Relaxed structures from a DFT study of these cases:
- an In vacancy with added H near the interface of amorphous HfO2 on amorphous In2O3
- an In vacancy near the interface of amorphous HfO2 on amorphous In2O3

They can include metastable forms and reference structures, such as a clean host or a free molecule. Learned potentials proposed many of the starting structures, and made any amorphous part.

A periodic cell (Hf40In51O158, charge +2, net moment 1 μB), relaxed in r2SCAN:
249
Lattice="11 0 0 0 11 0 0 0 26.2338" pbc="T T T"
O 10.91 9.509 0.023
Hf 5.403 5.535 0.188
O 5.85 9.524 0.246
O 9.525 7.218 0.324
Hf 7.729 8.209 0.254
O 10.916 4.59 0.447
O 1.092 0.865 0.533
In 9.816 0.229 0.635
O 3.778 6.56 0.571
O 7.726 0.889 0.737
In 1.708 5.744 0.774
O 2.699 3.729 0.975
O 2.815 9.737 1.129
In 0.756 2.894 1.327
In 5.726 0.4 1.377
In 4.345 8.368 1.468
O 3.787 1.337 1.581
O 8.674 9.428 1.707
O 6.511 7.47 1.812
O 9.909 1.998 1.858
In 10.686 8.422 1.939
In 7.941 2.884 1.987
O 5.538 4.736 2.003
O 1.476 7.393 2.167
In 2.141 0.209 2.452
O 6.1 2.103 2.616
In 4.203 3.152 2.658
O 1.023 4.883 2.873
O 8.207 4.718 3.071
O 0.19 10.287 3.086
O 1.365 2.025 3.247
O 5.588 10.231 3.229
In 7.406 9.141 3.332
In 6.456 5.998 3.406
In 10.118 5.401 3.545
O 4.233 7.557 3.453
O 9.949 7.509 3.739
In 2.349 6.541 3.839
In 10.302 1.461 3.883
O 8.262 1.994 4.053
O 3.505 4.566 4.154
In 6.341 0.987 4.535
O 2.662 10.624 4.502
O 4.346 2.041 4.624
In 1.583 3.662 4.603
O 7.099 7.579 4.613
O 10.434 3.5 4.725
In 4.203 9.12 4.876
O 7.846 10.419 4.949
In 0.774 9.669 5.049
In 8.257 3.653 5.374
O 6.367 5.031 5.351
O 2.205 8.129 5.353
O 9.191 5.549 5.633
O 1.324 5.633 5.575
O 10.697 0.535 5.692
In 8.949 7.583 5.663
In 4.761 3.752 5.801
In 3.195 0.936 6.117
O 6.705 2.435 6.185
O 5.066 10.747 6.187
O 1.837 2.622 6.409
O 10.329 8.963 6.481
O 4.586 7.989 6.674
In 8.958 10.637 6.658
In 10.761 4.966 6.902
In 6.028 6.415 6.975
In 2.621 6.771 7.031
O 7.523 7.966 7.241
O 4.197 5.253 7.265
O 9.67 3.169 7.424
In 0.322 1.663 7.5
O 4.212 2.389 7.455
O 1.877 10.942 7.606
In 6.027 1.443 7.859
In 5.645 9.455 7.896
O 1.511 5.016 8.149
O 7.388 10.821 8.103
O 10.081 6.483 8.208
O 10.114 0.21 8.385
In 2.931 3.628 8.526
O 7.318 5.228 8.522
In 0.407 9.347 8.539
O 1.684 7.703 8.628
O 6.065 7.695 8.998
O 4.719 0.085 9.063
In 8.335 7.222 9.08
In 8.668 3.58 9.259
O 1.443 2.212 9.362
In 2.65 0.412 9.606
O 6.628 2.572 9.55
O 9.619 8.958 9.642
In 0.601 6.067 9.679
In 5.975 4.683 10.005
In 8.709 10.949 10
O 4.064 4.033 10.198
O 10.245 4.507 10.199
O 1.406 9.98 10.401
O 9.247 1.979 10.66
In 5.474 1.229 10.864
O 3.341 7.143 10.951
O 6.777 10.561 10.953
In 0.284 2.888 11.108
O 8.088 7.378 11.093
O 3.512 1.202 11.38
O 0.482 7.149 11.44
O 7.479 4.539 11.544
O 1.556 4.667 11.519
O 5.514 6.034 11.584
In 9.782 8.355 11.763
In 2.026 8.599 11.801
In 3.539 5.181 11.975
O 9.1 10.328 12.041
O 6.759 1.293 12.492
In 8.275 2.831 12.507
In 7.337 6.462 12.735
O 0.872 1.567 12.761
In 0.066 5.556 12.886
O 10.198 3.701 12.952
In 2.937 2.195 13.15
O 4.48 3.588 13.134
In 7.241 10.28 13.17
O 6.172 8.468 13.307
O 0.41 9.089 13.272
O 9.434 6.946 13.427
O 3.312 8.962 13.402
In 10.407 10.907 13.523
O 9.249 1.576 14.035
O 3.692 6.099 13.955
O 1.656 3.817 14.199
O 7.225 3.398 14.318
O 6.339 6.034 14.529
O 3.661 0.861 14.565
Hf 0.126 2.608 14.619
Hf 4.553 7.916 14.609
O 8.979 9.436 14.624
In 2.26 10.262 14.698
O 0.68 6.281 14.774
Hf 5.415 4.124 14.856
O 6.942 0.257 15.097
Hf 10.437 7.936 15.149
O 0.593 0.504 15.193
Hf 2.402 5.421 15.475
O 6.431 8.449 15.519
Hf 7.984 2.064 15.69
O 9.689 3.519 15.728
O 1.231 8.749 15.732
O 3.607 3.781 15.907
O 3.915 9.593 16.015
Hf 4.934 0.52 16.185
O 9.087 6.349 16.17
O 5.907 2.457 16.294
O 3.471 7.063 16.271
Hf 7.125 6.693 16.434
Hf 8.099 9.92 16.475
O 9.224 0.651 16.614
O 0.94 2.453 16.61
O 5.76 5.174 16.723
O 9.876 8.863 16.949
Hf 9.376 4.644 17.331
Hf 2.42 8.467 17.347
Hf 0.179 0.771 17.419
O 1.832 5.008 17.38
O 6.317 10.724 17.459
O 3.612 1.022 17.574
O 8.071 3.094 17.558
O 7.345 8.287 17.626
Hf 2.618 3.067 17.652
O 1.392 10.245 17.988
Hf 6.293 3.861 18.081
O 0.851 7.395 18.121
O 7.659 5.541 18.277
O 4.45 3.282 18.57
O 10.661 4.418 18.777
O 8.566 10.139 18.813
O 10.104 1.51 19.025
O 1.534 1.61 18.953
Hf 10.236 8.565 18.975
Hf 6.579 9.631 19.12
O 3.261 8.968 19.19
Hf 2.948 0.076 19.405
Hf 1.299 5.762 19.354
O 2.17 3.826 19.626
O 3.236 6.184 19.633
O 5.844 7.837 19.57
O 9.065 7.234 19.834
O 4.995 10.733 19.878
Hf 0.261 2.886 20.131
O 6.138 4.441 20.108
Hf 7.159 6.379 20.253
Hf 8.974 0.512 20.407
O 10.572 9.949 20.38
Hf 4.116 3.613 20.529
O 7.238 1.763 20.561
O 0.496 7.476 20.6
Hf 4.056 7.594 20.621
O 3.667 1.65 20.816
O 7.215 10.21 21.042
O 0.338 4.911 21.159
O 2.011 10.659 21.233
O 9.611 2.441 21.321
O 8.476 5.107 21.281
Hf 5.661 0.74 21.529
O 5.499 6.561 21.639
Hf 7.5 3.441 21.817
Hf 9.917 6.525 21.85
Hf 0.9 9.075 21.84
O 1.113 2.432 21.981
O 3.225 4.678 21.963
O 7.842 7.549 21.984
O 5.414 2.814 22.136
O 2.784 7.964 22.141
O 9.303 0.109 22.377
O 10.029 8.505 22.68
O 4.297 10.869 22.714
Hf 2.53 1.038 22.806
Hf 8.055 9.533 22.89
Hf 1.34 4.427 23.005
O 6.537 4.718 23.241
O 0.577 6.411 23.23
Hf 10.266 1.732 23.269
O 6.805 0.273 23.501
O 8.261 2.726 23.491
Hf 6.632 6.727 23.464
Hf 4.481 4.372 23.578
O 6.198 8.765 23.657
O 0.847 0.507 23.761
O 3.025 2.797 23.797
O 9.102 6.272 23.911
O 1.182 8.959 23.907
O 10.792 3.607 24.005
Hf 2.665 7.265 24.135
O 4.697 6.35 24.192
O 2.552 5.204 24.434
Hf 5.065 10.273 24.536
Hf 10.468 7.849 24.738
O 3.171 0.42 24.839
O 8.598 9.026 24.82
O 9.393 1.079 25.01
O 3.553 8.899 24.964
Hf 7.458 1.735 25.081
In 9.402 4.679 25.27
O 5.502 1.126 25.55
O 4.965 3.846 25.49
O 6.917 6.566 25.562
O 1.246 7.259 25.644
Hf 1.81 10.117 25.57
In 3.539 2.244 25.858
O 7.873 3.538 26.139

A periodic cell (Hf40In51O158, charge +3), relaxed in r2SCAN:
249
Lattice="11 0 0 0 11 0 0 0 26.2338" pbc="T T T"
O 7.79 3.78 -0.001
O 9.554 7.117 0.199
Hf 7.735 8.15 0.217
O 5.853 9.404 0.346
Hf 5.807 5.339 0.368
In 1.904 5.589 0.389
O 0.029 4.547 0.47
O 4.069 6.264 0.538
O 1.039 0.865 0.601
In 9.795 0.217 0.659
O 7.727 0.965 0.76
O 2.773 3.627 1.01
In 4.112 8.256 1.095
O 2.677 9.714 1.067
In 0.796 2.893 1.443
In 5.855 0.266 1.525
O 3.929 1.232 1.689
O 8.661 9.338 1.669
O 6.923 6.99 1.795
In 10.75 8.25 1.83
O 1.576 7.134 1.888
O 9.884 1.952 1.983
In 7.936 2.864 1.959
O 5.794 4.399 2.141
In 2.2 0.13 2.48
In 4.296 2.983 2.811
O 6.32 1.91 2.923
O 1.145 4.751 3.008
O 0.279 10.106 3.013
O 4.307 7.608 3.099
O 1.498 1.957 3.277
O 8.429 4.366 3.347
In 7.434 8.715 3.279
O 5.849 10.103 3.38
In 2.616 6.34 3.54
In 6.724 5.626 3.554
O 10.018 7.33 3.625
In 10.464 1.338 3.891
In 10.314 5.263 3.865
O 3.645 4.478 4.2
O 2.786 10.421 4.495
In 6.319 0.755 4.735
O 8.493 1.316 4.829
O 4.302 1.885 4.754
O 10.516 3.288 4.765
In 1.715 3.531 4.759
O 7.119 7.228 4.751
In 4.327 8.881 4.796
In 0.92 9.405 4.921
O 2.26 7.803 5.05
O 8.324 9.514 4.985
O 6.639 4.618 5.494
O 0.159 0.422 5.607
In 8.46 3.381 5.618
In 9.12 7.607 5.602
O 1.253 5.38 5.714
O 9.397 5.56 5.9
In 5.014 3.391 5.968
O 5.092 10.535 6.148
In 3.146 0.678 6.195
O 4.614 7.331 6.161
In 9.239 10.765 6.242
O 6.577 1.99 6.525
O 10.591 8.905 6.489
O 2.014 2.494 6.553
In 2.813 6.38 6.742
In 6.156 6.231 6.956
O 4.309 4.761 7.286
In 10.881 4.97 7.321
O 9.725 3.127 7.383
In 0.379 1.553 7.571
O 7.938 7.716 7.609
O 7.609 9.089 7.62
O 1.768 10.797 7.73
In 5.813 0.433 7.974
O 9.606 0.506 8.083
O 4.056 1.626 8.077
O 1.765 4.95 8.318
O 2.309 7.691 8.309
O 7.492 5.111 8.398
In 0.603 9.028 8.443
O 10.768 6.88 8.469
In 3.105 3.434 8.6
O 7.19 9.531 8.79
O 5.459 6.974 8.859
In 8.481 3.151 9.145
In 8.973 6.379 9.322
O 4.617 10.221 9.274
O 7.039 1.355 9.394
O 1.418 2.153 9.407
In 3.991 8.295 9.421
In 2.814 0.386 9.6
O 10.101 4.557 9.694
O 10.024 9.359 9.809
In 1.36 6.206 9.889
In 8.779 0.081 9.985
In 6.064 5.393 10.035
O 4.407 4.009 10.194
O 1.95 9.595 10.268
O 9.455 1.96 10.715
O 7.187 3.725 10.781
In 5.548 2.245 10.87
O 8.095 7.197 10.945
In 0.26 3.072 11.005
O 3.098 7.084 10.975
O 3.7 1.354 11.232
O 1.642 4.698 11.462
O 0.357 7.14 11.495
In 9.678 8.447 11.681
In 3.679 5.294 12.03
O 5.687 5.926 11.962
O 8.655 10.323 12.002
In 1.907 8.562 12.052
O 6.688 1.378 12.342
In 8.182 2.93 12.451
O 0.891 1.811 12.747
O 10.071 3.88 12.737
In 7.176 7.015 12.873
In 2.942 2.184 12.986
In 10.998 5.664 12.995
O 4.392 3.617 13.148
O 5.942 8.75 13.203
O 0.17 9.274 13.188
In 6.904 10.549 13.24
O 9.278 7.177 13.438
In 10.079 0 13.521
O 3.166 9.053 13.577
O 9.15 1.779 13.979
O 3.81 6.117 14.102
O 7.103 3.694 14.218
O 1.367 4.198 14.223
O 3.577 1.027 14.578
Hf 0.058 2.75 14.561
O 6.327 6.397 14.697
O 0.629 6.638 14.719
O 8.754 9.615 14.657
Hf 5.287 4.472 14.822
Hf 4.579 8.116 14.761
In 2.155 10.481 14.766
O 6.788 0.515 15.147
O 0.402 0.633 15.102
Hf 10.285 8.161 15.158
Hf 2.287 5.626 15.493
Hf 7.849 2.37 15.626
O 9.619 3.776 15.623
O 1.097 8.944 15.695
O 3.478 3.986 15.895
O 6.208 8.668 15.912
O 3.791 9.831 16.085
Hf 4.838 0.712 16.215
O 9.064 6.668 16.242
O 5.819 2.72 16.284
O 3.305 7.284 16.289
O 0.851 2.55 16.544
Hf 7.99 10.214 16.514
O 9.065 0.961 16.558
Hf 7.036 6.986 16.599
O 5.637 5.428 16.766
O 9.949 9.45 16.897
Hf 9.336 4.855 17.276
Hf 2.232 8.649 17.347
Hf 0.025 0.895 17.376
O 1.647 5.175 17.358
O 8.003 3.346 17.478
O 6.192 10.877 17.52
O 3.58 1.275 17.628
Hf 2.502 3.245 17.636
O 7.8 8.501 17.825
O 1.428 10.519 17.859
Hf 6.189 4.058 18.034
O 0.607 7.6 18.104
O 7.604 5.71 18.286
O 4.33 3.537 18.548
O 10.545 4.553 18.783
Hf 9.888 8.724 18.831
O 8.437 10.513 18.819
O 1.432 1.79 18.929
O 10.022 1.666 19.037
Hf 6.531 9.782 19.145
O 3.102 9.154 19.16
Hf 1.159 5.932 19.343
O 5.794 7.92 19.305
Hf 2.853 0.257 19.363
O 3.097 6.374 19.549
O 2.074 3.999 19.631
O 9.015 7.3 19.915
O 4.896 10.782 19.932
Hf 0.18 3.03 20.127
O 6.073 4.545 20.109
Hf 7.103 6.487 20.232
O 10.461 10.004 20.263
Hf 8.914 0.688 20.445
Hf 4.042 3.751 20.519
Hf 3.988 7.786 20.453
O 7.166 1.872 20.609
O 0.465 7.513 20.625
O 3.631 1.782 20.789
O 7.148 10.314 21.083
O 0.241 4.993 21.188
O 1.891 10.85 21.212
O 8.399 5.204 21.266
O 9.551 2.564 21.368
Hf 5.574 0.857 21.526
O 5.443 6.791 21.48
Hf 0.82 9.187 21.713
Hf 7.417 3.568 21.837
Hf 9.866 6.601 21.82
O 1.06 2.545 22
O 3.167 4.793 21.988
O 7.777 7.653 22.021
O 2.764 8.181 22.005
O 5.338 2.922 22.164
O 9.303 0.199 22.405
O 9.999 8.597 22.633
Hf 2.455 1.145 22.828
O 4.25 10.993 22.762
Hf 8.043 9.617 22.895
Hf 1.294 4.497 22.992
O 6.43 4.878 23.177
O 0.691 6.549 23.157
Hf 10.209 1.867 23.311
Hf 6.405 6.894 23.368
O 8.177 2.854 23.536
O 6.779 0.396 23.573
Hf 4.422 4.445 23.615
O 6.152 8.918 23.665
O 3.006 2.867 23.829
O 1.165 9.119 23.809
O 0.806 0.683 23.866
O 9.266 6.326 23.879
O 4.491 6.512 23.886
Hf 2.61 7.386 23.935
O 10.746 3.737 24.028
O 2.49 5.265 24.502
Hf 5.024 10.367 24.554
Hf 10.475 7.929 24.652
O 8.588 9.053 24.811
O 3.15 0.486 24.884
O 3.524 8.924 24.994
O 9.341 1.2 25.067
Hf 7.408 1.803 25.071
In 9.455 4.866 25.39
O 6.836 6.624 25.413
O 5.07 3.856 25.473
Hf 1.718 10.213 25.525
O 1.273 7.344 25.555
O 5.511 1.092 25.684
In 3.632 2.245 25.916
O 10.862 9.502 26.226

A periodic cell (Hf40In51O158, charge +3), relaxed in r2SCAN:
249
Lattice="11 0 0 0 11 0 0 0 26.2338" pbc="T T T"
O 7.726 3.655 0.019
O 10.878 9.467 0.004
Hf 5.802 5.336 0.314
O 9.55 7.152 0.324
Hf 7.709 8.109 0.267
O 5.803 9.368 0.327
O 4.04 6.25 0.497
O 0.99 0.809 0.551
In 1.911 5.581 0.568
In 9.741 0.157 0.714
O 10.701 4.573 0.75
O 7.674 0.876 0.77
O 2.592 3.584 0.857
O 2.775 9.803 1.067
In 4.03 8.181 1.212
In 0.698 2.773 1.31
In 5.687 0.255 1.443
O 3.774 1.313 1.629
O 6.703 6.933 1.567
O 8.651 9.353 1.714
In 10.878 8.29 1.839
O 1.812 7.337 1.929
O 9.843 1.927 1.987
In 7.852 2.843 2.091
O 5.689 4.469 2.112
In 2.094 0.186 2.455
O 6.103 1.896 2.737
In 4.269 3.047 2.754
O 1.267 4.857 2.813
In 10.211 5.189 2.89
O 0.275 10.073 3.023
O 8.226 4.702 3.182
O 1.293 1.983 3.278
O 4.426 7.496 3.281
In 6.315 6.064 3.409
O 5.656 10.199 3.356
In 7.556 9.273 3.451
O 10.257 7.177 3.575
In 2.451 6.475 3.715
In 10.246 1.566 4.074
O 8.235 2.108 4.195
O 3.632 4.617 4.158
In 1.714 3.646 4.538
O 7.383 7.537 4.492
O 2.695 10.678 4.511
In 6.352 1.04 4.698
O 4.268 2.15 4.73
O 10.487 3.685 4.681
In 4.262 9.172 4.687
In 0.841 9.67 5.021
O 7.911 10.538 5.017
O 2.333 8.106 5.107
In 8.22 3.859 5.341
O 6.369 5.164 5.33
In 9.279 7.298 5.466
O 1.504 5.566 5.62
O 10.658 0.403 5.719
In 4.792 3.872 5.942
In 3.121 0.999 6.161
O 6.631 2.629 6.271
O 5.056 10.932 6.26
O 1.602 2.642 6.439
O 9.167 5.465 6.354
O 10.528 8.77 6.381
O 4.733 8.133 6.458
In 10.987 4.534 6.755
In 6.283 6.672 6.815
In 2.785 6.84 6.802
In 8.843 10.12 6.808
O 8.003 7.992 7.119
O 4.302 5.458 7.348
O 4.097 2.46 7.498
O 9.666 3.003 7.524
In 0.164 1.45 7.573
O 1.826 10.922 7.631
In 5.922 1.402 7.811
In 5.467 9.491 8.013
O 7.261 10.702 8.096
O 1.752 7.652 8.34
O 1.27 4.859 8.352
O 7.077 5.338 8.527
In 0.49 9.28 8.505
O 9.973 10.938 8.493
In 2.792 3.54 8.668
O 5.948 7.665 8.836
O 4.616 0.106 9.09
In 8.323 3.658 9.057
In 8.197 7.222 9.135
O 1.336 2.088 9.41
O 6.891 2.14 9.502
O 9.997 8.255 9.488
O 9.615 5.377 9.629
In 2.62 0.374 9.689
In 5.255 5.875 9.653
In 1.296 6.232 9.86
In 8.403 0.315 9.971
O 4.086 4.208 10.096
O 1.512 9.808 10.385
O 9.326 2.31 10.584
O 3.141 6.868 10.784
In 5.515 1.225 10.949
O 9.503 5.226 11.044
O 6.697 10.492 10.992
O 7.896 7.77 11.118
In 0.3 2.813 11.165
O 3.513 1.353 11.343
O 1.458 4.576 11.424
O 8.131 4.853 11.354
O 0.518 7.12 11.569
In 9.819 8.388 11.621
O 5.629 5.884 11.704
In 2.162 8.459 11.815
O 9.248 10.451 11.804
In 3.641 5.169 12.003
O 6.761 1.64 12.543
In 8.3 2.982 12.527
In 7.272 6.635 12.697
O 0.902 1.532 12.782
In 0.052 5.574 12.94
O 10.253 3.692 12.98
In 7.334 10.593 13.018
In 2.938 2.2 13.178
O 4.444 3.595 13.204
O 0.506 9.147 13.28
O 9.391 7.037 13.388
O 3.398 8.922 13.392
In 10.438 10.934 13.44
O 6.335 8.688 13.747
O 9.242 1.601 14.005
O 3.583 6.111 13.975
O 1.64 3.824 14.202
O 7.301 3.671 14.375
O 3.632 0.811 14.536
O 9.026 9.576 14.54
Hf 0.129 2.584 14.648
O 6.184 6.221 14.55
In 2.223 10.233 14.634
Hf 4.475 7.853 14.686
O 0.625 6.306 14.812
Hf 5.396 4.192 14.868
O 6.951 0.341 15.049
Hf 10.417 8.007 15.088
O 0.571 0.508 15.201
O 6.548 8.602 15.228
Hf 2.334 5.403 15.494
Hf 7.964 2.149 15.634
O 9.721 3.539 15.735
O 1.219 8.77 15.733
O 3.586 3.808 15.941
O 3.922 9.571 16.012
O 9.061 6.368 16.134
Hf 4.913 0.541 16.156
O 5.883 2.51 16.219
O 3.422 7.053 16.301
Hf 7.129 6.727 16.404
Hf 8.109 10.024 16.394
O 9.206 0.741 16.611
O 0.947 2.46 16.622
O 5.734 5.226 16.725
O 9.82 8.883 16.895
Hf 9.371 4.674 17.316
Hf 0.152 0.797 17.428
O 1.775 5.005 17.398
O 7.193 8.394 17.432
Hf 2.377 8.493 17.351
O 6.327 10.822 17.422
O 8.045 3.143 17.524
O 3.584 1.023 17.553
Hf 2.607 3.082 17.674
O 1.306 10.239 18.029
Hf 6.27 3.893 18.063
O 0.819 7.403 18.1
O 7.641 5.593 18.236
O 4.447 3.265 18.586
O 10.624 4.425 18.792
O 8.56 10.15 18.793
Hf 10.221 8.6 18.941
O 1.519 1.63 18.966
O 10.082 1.524 19.06
O 3.268 9.031 19.148
Hf 6.573 9.687 19.067
Hf 1.269 5.771 19.349
Hf 2.934 0.114 19.408
O 5.873 7.885 19.502
O 2.161 3.845 19.648
O 3.199 6.236 19.581
O 9.031 7.283 19.792
O 5 10.777 19.868
O 6.15 4.436 20.087
Hf 0.233 2.901 20.155
Hf 7.161 6.395 20.216
Hf 8.969 0.512 20.444
O 10.535 9.953 20.394
Hf 4.121 3.627 20.547
Hf 4.052 7.646 20.537
O 7.244 1.774 20.612
O 0.463 7.476 20.563
O 3.65 1.663 20.838
O 7.218 10.22 21.043
O 0.3 4.886 21.178
O 8.474 5.112 21.249
O 1.978 10.686 21.232
O 9.598 2.445 21.385
Hf 5.66 0.749 21.539
O 5.477 6.569 21.495
Hf 7.499 3.465 21.848
Hf 9.924 6.51 21.838
Hf 0.88 9.072 21.807
O 1.081 2.436 22.02
O 3.201 4.676 21.982
O 7.83 7.528 22.003
O 5.409 2.821 22.146
O 2.79 8.05 22.055
O 9.302 0.114 22.431
O 10.023 8.483 22.666
O 4.298 10.874 22.735
Hf 2.518 1.042 22.805
Hf 8.061 9.521 22.901
Hf 1.342 4.401 23.017
O 0.733 6.448 23.106
O 6.488 4.765 23.196
Hf 10.246 1.75 23.333
Hf 6.447 6.792 23.36
O 6.808 0.306 23.561
O 8.255 2.806 23.583
Hf 4.462 4.37 23.613
O 6.15 8.824 23.603
O 0.836 0.529 23.82
O 3.03 2.785 23.789
O 9.333 6.196 23.906
O 4.534 6.419 23.917
O 1.163 8.967 23.884
Hf 2.605 7.248 24.015
O 10.845 3.599 24.151
O 2.514 5.169 24.511
Hf 5.022 10.247 24.556
Hf 10.462 7.823 24.721
O 3.159 0.412 24.83
O 8.576 8.958 24.81
O 3.498 8.843 25.007
O 9.36 1.113 25.092
Hf 7.414 1.72 25.113
In 9.361 4.667 25.328
O 6.948 6.547 25.347
O 5.033 3.791 25.473
Hf 1.732 10.163 25.514
O 5.48 1.032 25.629
O 1.215 7.161 25.605
In 3.597 2.208 25.856

A periodic cell (Hf40In51O158, charge +1, net moment 2 μB), relaxed in r2SCAN:
249
Lattice="11 0 0 0 11 0 0 0 26.2338" pbc="T T T"
O 7.789 3.729 0.026
O 9.556 7.128 0.224
Hf 7.703 8.133 0.231
O 5.83 9.395 0.313
Hf 5.819 5.357 0.378
In 1.915 5.654 0.422
O 0.052 4.589 0.46
O 4.077 6.297 0.481
In 9.817 0.243 0.65
O 1.05 0.871 0.566
O 7.726 0.935 0.792
O 2.772 3.667 0.995
O 2.725 9.733 1.043
In 4.11 8.232 1.202
In 0.807 2.923 1.444
In 5.763 0.288 1.462
O 3.833 1.257 1.626
O 6.803 6.948 1.649
O 8.664 9.312 1.686
In 10.806 8.238 1.803
O 9.925 1.984 1.923
O 1.673 7.212 1.917
In 7.943 2.808 2.15
O 5.716 4.463 2.162
In 2.153 0.141 2.447
O 6.143 1.93 2.793
In 4.232 3.015 2.763
O 1.164 4.743 2.986
O 0.236 10.112 2.966
O 8.442 4.622 3.097
O 4.348 7.536 3.179
O 1.461 1.946 3.283
In 7.471 9.034 3.335
O 5.702 10.134 3.291
In 6.692 5.773 3.474
In 2.564 6.347 3.602
O 10.232 7.402 3.733
In 10.316 5.247 3.767
In 10.383 1.395 3.897
O 3.633 4.491 4.217
O 8.314 1.846 4.271
O 7.291 7.419 4.538
O 2.703 10.437 4.464
In 6.346 0.817 4.671
O 4.288 1.935 4.742
In 1.698 3.538 4.747
O 10.53 3.317 4.76
In 4.289 8.905 4.818
In 0.86 9.37 4.859
O 2.279 7.848 5.092
O 7.837 10.199 5.051
O 6.669 4.781 5.434
O 10.923 0.386 5.6
In 9.13 7.441 5.59
In 8.458 3.449 5.659
O 1.316 5.401 5.725
In 5.045 3.508 5.844
O 9.46 5.429 5.85
In 3.114 0.709 6.139
O 5.002 10.594 6.097
O 4.666 7.366 6.197
O 10.515 8.838 6.431
In 9.202 10.525 6.448
O 6.617 2.063 6.457
O 1.952 2.468 6.521
In 2.869 6.389 6.77
In 6.243 6.311 7.012
O 7.912 7.623 7.247
O 4.385 4.765 7.293
In 10.943 4.955 7.334
O 9.757 3.105 7.421
In 0.363 1.535 7.566
O 1.697 10.769 7.675
In 5.746 0.5 7.879
O 4.008 1.623 8.053
O 9.672 0.407 8.185
O 7.05 9.54 8.172
O 1.877 4.989 8.306
O 2.319 7.741 8.283
O 10.776 6.841 8.441
O 7.662 5.163 8.507
In 0.61 8.995 8.469
In 3.181 3.45 8.611
O 5.559 6.944 8.944
In 8.792 7.041 9.018
O 4.524 10.181 9.196
In 8.719 3.413 9.264
O 6.981 1.169 9.401
O 1.476 2.117 9.395
In 4.026 8.218 9.366
O 7.084 9.249 9.369
In 2.783 0.339 9.571
O 10.489 4.495 9.747
O 9.773 9.104 9.672
In 1.207 6.038 9.945
In 8.769 0.12 10.047
In 6.208 5.354 10.088
O 4.509 3.964 10.203
O 1.675 9.693 10.316
O 9.493 1.966 10.738
In 5.608 2.142 10.813
O 7.25 3.637 10.796
O 3.083 7.073 10.934
In 0.372 2.994 11.041
O 8.162 7.056 10.975
O 3.737 1.3 11.215
O 1.745 4.63 11.541
O 0.386 7.091 11.562
In 9.704 8.374 11.702
In 3.731 5.29 12.005
O 5.733 5.883 11.998
In 1.933 8.542 12.011
O 8.733 10.284 12.005
O 6.74 1.318 12.339
In 8.212 2.891 12.486
O 0.946 1.761 12.78
O 10.112 3.829 12.773
In 7.205 6.992 12.897
In 3.008 2.156 12.959
In 10.995 5.626 13.056
O 4.414 3.613 13.178
O 5.975 8.73 13.2
O 0.185 9.226 13.205
In 6.967 10.511 13.274
O 9.291 7.153 13.479
O 3.19 9.032 13.55
In 10.127 10.966 13.543
O 9.174 1.735 14.002
O 3.828 6.11 14.105
O 7.127 3.67 14.234
O 1.374 4.178 14.265
O 3.603 1.008 14.575
Hf 0.083 2.721 14.583
O 6.344 6.378 14.719
O 8.765 9.608 14.666
In 2.183 10.46 14.746
Hf 5.303 4.457 14.829
O 0.623 6.6 14.781
Hf 4.595 8.101 14.761
O 0.431 0.61 15.123
O 6.804 0.5 15.164
Hf 10.319 8.153 15.187
Hf 2.312 5.609 15.503
Hf 7.865 2.347 15.646
O 9.632 3.747 15.637
O 1.131 8.939 15.688
O 3.5 3.971 15.91
O 6.227 8.656 15.913
O 3.813 9.814 16.07
Hf 4.85 0.694 16.22
O 5.833 2.699 16.294
O 9.063 6.653 16.261
O 3.332 7.27 16.296
Hf 8.002 10.194 16.537
O 9.081 0.943 16.574
O 0.863 2.528 16.562
Hf 7.037 6.976 16.625
O 5.643 5.41 16.786
O 9.963 9.442 16.909
Hf 9.338 4.841 17.28
Hf 2.235 8.631 17.341
Hf 0.04 0.871 17.396
O 1.669 5.157 17.365
O 8.01 3.326 17.492
O 6.194 10.859 17.53
O 3.586 1.252 17.628
Hf 2.511 3.23 17.65
O 7.813 8.486 17.836
O 1.432 10.496 17.885
Hf 6.195 4.038 18.049
O 0.609 7.576 18.075
O 7.611 5.687 18.3
O 4.34 3.506 18.562
O 10.554 4.54 18.773
Hf 9.899 8.702 18.844
O 8.436 10.506 18.817
O 1.443 1.776 18.938
O 10.032 1.653 19.045
O 3.126 9.148 19.142
Hf 6.533 9.764 19.156
Hf 1.16 5.92 19.343
O 5.798 7.9 19.286
Hf 2.867 0.241 19.377
O 3.089 6.381 19.531
O 2.082 3.99 19.633
O 9.001 7.292 19.919
O 4.906 10.758 19.959
Hf 0.187 3.02 20.135
O 6.072 4.527 20.118
Hf 7.101 6.472 20.245
O 10.453 10.002 20.263
Hf 8.914 0.676 20.448
Hf 3.986 7.783 20.448
Hf 4.049 3.721 20.538
O 7.164 1.86 20.607
O 0.44 7.518 20.586
O 3.624 1.763 20.798
O 7.165 10.294 21.079
O 0.24 4.983 21.174
O 1.88 10.836 21.202
O 8.404 5.185 21.267
O 9.546 2.556 21.368
O 5.435 6.79 21.463
Hf 5.599 0.832 21.57
Hf 0.813 9.172 21.709
Hf 7.415 3.552 21.846
Hf 9.868 6.586 21.829
O 1.056 2.542 21.993
O 3.164 4.78 21.981
O 7.774 7.63 22.027
O 2.747 8.172 21.982
O 5.336 2.898 22.173
O 9.298 0.191 22.407
O 9.989 8.582 22.624
O 4.224 10.971 22.748
Hf 2.447 1.135 22.823
Hf 8.038 9.612 22.907
Hf 1.287 4.5 23.001
O 6.41 4.878 23.145
O 0.69 6.543 23.13
Hf 10.194 1.863 23.319
Hf 6.389 6.894 23.367
O 6.752 0.401 23.537
O 8.162 2.845 23.545
Hf 4.412 4.448 23.626
O 6.138 8.918 23.635
O 2.981 2.872 23.819
O 1.144 9.119 23.788
O 0.791 0.679 23.85
O 9.288 6.303 23.891
O 4.476 6.513 23.864
Hf 2.588 7.382 23.933
O 10.739 3.73 24.03
O 2.48 5.269 24.504
Hf 5.01 10.355 24.546
Hf 10.471 7.916 24.653
O 8.574 9.034 24.805
O 3.138 0.491 24.862
O 3.507 8.943 24.93
O 9.325 1.201 25.064
Hf 7.404 1.853 25.144
In 9.439 4.854 25.426
O 6.874 6.599 25.359
O 5.069 3.847 25.462
Hf 1.73 10.189 25.517
O 1.274 7.389 25.553
O 5.503 1.098 25.658
In 3.598 2.258 25.895
O 10.853 9.517 26.217
